Relaxed structures: P-3m1 CaMg2Bi2(0001) on C2/c Nb2O5(100)

4 cells of CaMg2Bi2(0001) on 3 of Nb2O5(100), with [11-20] along [010]; the film is strained by +2.8% and +1.4% in the plane and −1.3% along its normal. The learned potential PET-MAD placed the film on the substrate, for up to three pairs of terminations. DFT then relaxed up to 6 Å on each side of the interface, with the rest of the substrate held and the rest of the film rigid, and the same atoms of each slab alone.

The strained slab of P-3m1 CaMg2Bi2(0001) alone (24 Bi, 12 Ca and 24 Mg atoms), relaxed in r2SCAN+rVV10:
60
Lattice="4.868 0 0 0 16.6342 0 0 0 33.6" pbc="T T F"
Mg 1.399 3.631 6.719
Mg 3.834 7.79 6.719
Mg 1.399 11.948 6.719
Mg 3.834 16.107 6.719
Bi 1.4 0.848 7.284
Bi 3.834 5.006 7.284
Bi 1.4 9.165 7.284
Bi 3.834 13.323 7.284
Ca 3.834 2.242 9.247
Ca 1.4 6.4 9.247
Ca 3.834 10.559 9.247
Ca 1.4 14.717 9.247
Bi 1.399 3.628 11.056
Bi 3.833 7.787 11.056
Bi 1.399 11.945 11.056
Bi 3.833 16.104 11.056
Mg 1.399 0.846 12.03
Mg 3.833 5.004 12.03
Mg 1.399 9.163 12.03
Mg 3.833 13.322 12.03
Mg 1.402 3.627 14.016
Mg 3.836 7.786 14.016
Mg 1.402 11.944 14.016
Mg 3.836 16.103 14.016
Bi 1.4 0.849 14.98
Bi 3.834 5.007 14.98
Bi 1.4 9.165 14.98
Bi 3.834 13.324 14.98
Ca 3.833 2.236 16.799
Ca 1.399 6.395 16.799
Ca 3.833 10.553 16.799
Ca 1.399 14.712 16.799
Bi 1.397 3.625 18.615
Bi 3.831 7.784 18.615
Bi 1.397 11.942 18.615
Bi 3.831 16.101 18.615
Mg 1.399 0.846 19.581
Mg 3.833 5.004 19.581
Mg 1.399 9.163 19.581
Mg 3.833 13.322 19.581
Mg 1.402 3.627 21.567
Mg 3.836 7.786 21.567
Mg 1.402 11.944 21.567
Mg 3.836 16.103 21.567
Bi 1.4 0.849 22.531
Bi 3.834 5.007 22.531
Bi 1.4 9.165 22.531
Bi 3.834 13.324 22.531
Ca 3.835 2.229 24.359
Ca 1.401 6.388 24.359
Ca 3.835 10.546 24.359
Ca 1.401 14.705 24.359
Bi 1.395 3.628 26.307
Bi 3.829 7.787 26.307
Bi 1.395 11.945 26.307
Bi 3.829 16.104 26.307
Mg 1.394 0.845 26.832
Mg 3.828 5.004 26.832
Mg 1.394 9.162 26.832
Mg 3.828 13.321 26.832
